Relaxed structures: Pm-3m HfRu(111) on R-3m Bi2Te3(0001)

1 cell of HfRu(111) on 1 of Bi2Te3(0001), with [01-1] along [1-210]; the film is strained by −3.5% and −3.5% in the plane and +4.0% along its normal. The learned potential PET-MAD placed the film on the substrate, for up to three pairs of terminations. DFT then relaxed up to 6 Å on each side of the interface, with the rest of the substrate held and the rest of the film rigid, and the same atoms of each slab alone.

The interface (6 Bi, 7 Hf, 7 Ru and 9 Te atoms), relaxed in r2SCAN+rVV10:
29
Lattice="4.3932 0 0 -2.1966 3.8046 0 0 0 56" pbc="T T F"
Te 0.007 0.005 6.805
Bi 2.203 1.273 8.512
Te 0.003 2.54 10.576
Bi 0 0 12.613
Te 2.197 1.268 14.332
Te 0 2.536 17.344
Bi 0 0 19.063
Te 2.197 1.268 21.102
Bi 0 2.536 23.14
Te 0 0 24.859
Te 2.197 1.268 27.871
Bi 0 2.536 29.59
Te -2.171 3.78 31.699
Bi 2.244 1.247 33.66
Te -0.038 2.585 35.707
Ru 2.159 1.323 36.906
Hf 4.355 0.052 37.672
Ru -0.038 2.587 38.757
Hf 2.16 1.318 39.662
Ru 4.356 0.05 40.613
Hf -0.036 2.586 41.586
Ru 2.162 1.316 42.549
Hf 4.359 0.048 43.516
Ru -0.034 2.585 44.481
Hf 2.163 1.317 45.463
Ru 4.36 0.049 46.428
Hf -0.033 2.587 47.458
Ru 2.165 1.319 48.284
Hf 4.362 0.05 49.274

The strained slab of Pm-3m HfRu(111) alone (7 Hf and 7 Ru atoms), relaxed in r2SCAN+rVV10:
14
Lattice="4.3932 0 0 -2.1966 3.8046 0 0 0 25.6" pbc="T T F"
Ru 2.197 1.297 6.69
Hf -0.006 0.032 7.369
Ru 0.002 2.563 8.41
Hf 2.194 1.298 9.283
Ru -0.006 0.031 10.302
Hf -0.002 2.565 11.227
Ru 2.192 1.298 12.21
Hf -0.004 0.03 13.176
Ru -0.003 2.567 14.142
Hf 2.194 1.299 15.123
Ru -0.002 0.031 16.088
Hf -0.002 2.569 17.119
Ru 2.195 1.301 17.945
Hf 0 0.032 18.935

The interface (6 Bi, 7 Hf, 7 Ru and 9 Te atoms), relaxed in r2SCAN+rVV10:
29
Lattice="4.3932 0 0 -2.1966 3.8046 0 0 0 56" pbc="T T F"
Te 0.007 0.005 6.555
Bi 2.203 1.273 8.262
Te 0.003 2.54 10.326
Bi 0 0 12.362
Te 2.197 1.268 14.081
Te 0 2.536 17.094
Bi 0 0 18.813
Te 2.197 1.268 20.851
Bi 0 2.536 22.889
Te 0 0 24.608
Te 2.197 1.268 27.621
Bi 0 2.536 29.34
Te -2.096 3.746 31.388
Bi 1.448 1.7 33.471
Te -0.962 3.091 35.925
Hf 1.189 1.849 37.542
Ru -1.028 3.129 38.657
Hf 3.371 0.59 39.524
Ru 1.175 1.857 40.503
Hf -1.019 3.124 41.485
Ru 3.375 0.588 42.453
Hf 1.178 1.856 43.415
Ru -1.019 3.124 44.381
Hf 3.375 0.587 45.368
Ru 1.179 1.855 46.303
Hf -1.016 3.123 47.322
Ru 3.376 0.586 48.177
Hf 1.181 1.852 49.256
Ru -1.016 3.116 49.928

The strained slab of Pm-3m HfRu(111) alone (7 Hf and 7 Ru atoms), relaxed in r2SCAN+rVV10:
14
Lattice="4.3932 0 0 -2.1966 3.8046 0 0 0 25.6" pbc="T T F"
Hf 2.146 1.294 6.7
Ru -0.049 2.561 7.696
Hf 4.343 0.025 8.494
Ru 2.147 1.293 9.528
Hf -0.049 2.561 10.477
Ru 4.345 0.024 11.476
Hf 2.148 1.293 12.422
Ru -0.049 2.561 13.388
Hf 4.345 0.024 14.375
Ru 2.149 1.291 15.31
Hf -0.046 2.559 16.329
Ru 4.346 0.023 17.184
Hf 2.151 1.289 18.263
Ru -0.046 2.553 18.934
